Relaxed crystal structures

MgTiTaN3 (P63mc), relaxed in r2SCAN:
{"group": "P6_3mc", "cell": {"a": 3.004, "c": 15.331}, "sites": [["Ta", "2a", 0, 0, 0], ["N", "2b", "1/3", "2/3", 0.0852], ["Mg", "2b", "1/3", "2/3", 0.6701], ["N", "2a", 0, 0, 0.2603], ["Ti", "2b", "1/3", "2/3", 0.3339], ["N", "2b", "1/3", "2/3", 0.9123]]}

MgTiTaN3 (P-6m2), relaxed in r2SCAN:
{"group": "P-6m2", "cell": {"a": 3.001, "c": 15.438}, "sites": [["Ta", "1a", 0, 0, 0], ["Ta", "1b", 0, 0, 0.5], ["N", "2h", "1/3", "2/3", 0.0848], ["Mg", "2i", "2/3", "1/3", 0.1658], ["N", "2g", 0, 0, 0.2588], ["Ti", "2h", "1/3", "2/3", 0.3291], ["N", "2i", "2/3", "1/3", 0.4132]]}

TiMoSi4 (F222), relaxed in r2SCAN:
{"group": "F222", "cell": {"a": 8.246, "b": 4.662, "c": 8.523}, "sites": [["Ti", "4a", 0, 0, 0], ["Mo", "4c", 0.25, 0.25, 0.25], ["Si", "8e", 0.3479, 0, 0], ["Si", "8j", 0.591, 0.25, 0.25]]}

TiMoSi4 (Cccm), relaxed in r2SCAN:
{"group": "Cccm", "cell": {"a": 8.052, "b": 4.647, "c": 8.752}, "sites": [["Ti", "4a", 0, 0, 0.25], ["Mo", "4e", 0.25, 0.25, 0], ["Si", "8g", 0.3474, 0, 0.25], ["Si", "8l", 0.5853, 0.2501, 0]]}

TiMoSi4 (Cccm), relaxed in r2SCAN:
{"group": "Cccm", "cell": {"a": 7.981, "b": 4.621, "c": 8.845}, "sites": [["Mo", "4a", 0, 0, 0.25], ["Ti", "4e", 0.25, 0.25, 0], ["Si", "8g", 0.3373, 0, 0.25], ["Si", "8l", 0.5851, 0.2446, 0]]}

Ti2ReSi6 (C222), relaxed in r2SCAN:
{"group": "C222", "cell": {"a": 8.099, "b": 4.639, "c": 6.445}, "sites": [["Re", "2a", 0, 0, 0], ["Ti", "4k", 0.25, 0.25, 0.3342], ["Si", "4e", 0.3344, 0, 0], ["Si", "8l", 0.4201, 0.7641, 0.3328]]}

Mg2Ti3WN6 (R3m), relaxed in r2SCAN:
{"group": "R3m", "cell": {"a": 2.962, "c": 45.817}, "sites": [["W", "3a", 0, 0, 0.3333], ["Mg", "3a", 0, 0, 0.7238], ["Mg", "3a", 0, 0, 0.2735], ["Ti", "3a", 0, 0, 0.1116], ["Ti", "3a", 0, 0, 0.4991], ["Ti", "3a", 0, 0, 0.8862], ["N", "3a", 0, 0, 0.028], ["N", "3a", 0, 0, 0.4199], ["N", "3a", 0, 0, 0.8054], ["N", "3a", 0, 0, 0.1926], ["N", "3a", 0, 0, 0.5783], ["N", "3a", 0, 0, 0.9717]]}

TiCrSi4 (F222), relaxed in r2SCAN:
{"group": "F222", "cell": {"a": 8.054, "b": 4.58, "c": 8.401}, "sites": [["Ti", "4a", 0, 0, 0], ["Cr", "4c", 0.25, 0.25, 0.25], ["Si", "8e", 0.3395, 0, 0], ["Si", "8j", 0.5892, 0.25, 0.25]]}

Ti2N (Pbcn), relaxed in PBEsol:
{"group": "Pbcn", "cell": {"a": 4.75, "b": 5.853, "c": 5.163}, "sites": [["N", "4c", 0, 0.1295, 0.25], ["Ti", "8d", 0.261, 0.3747, 0.4155]]}

TiRuAl2Si2 (F222), relaxed in r2SCAN:
{"group": "F222", "cell": {"a": 8.167, "b": 4.707, "c": 8.717}, "sites": [["Ti", "4a", 0, 0, 0], ["Ru", "4c", 0.25, 0.25, 0.25], ["Si", "8e", 0.3437, 0, 0], ["Al", "8j", 0.584, 0.25, 0.25]]}

TiRuAl2Si2 (F222), relaxed in r2SCAN:
{"group": "F222", "cell": {"a": 8.22, "b": 4.771, "c": 8.617}, "sites": [["Ti", "4a", 0, 0, 0], ["Ru", "4c", 0.25, 0.25, 0.25], ["Al", "8e", 0.3376, 0, 0], ["Si", "8j", 0.5783, 0.25, 0.25]]}

ScTi2VN2 (Amm2), relaxed in r2SCAN:
{"group": "Amm2", "cell": {"a": 3.036, "b": 6.968, "c": 7.094}, "sites": [["Sc", "2a", 0, 0, 0.308], ["V", "2a", 0, 0, 0.7158], ["Ti", "4e", 0.5, 0.2029, 0.0082], ["N", "2a", 0, 0, 0.0009], ["N", "2b", 0.5, 0, 0.5255]]}
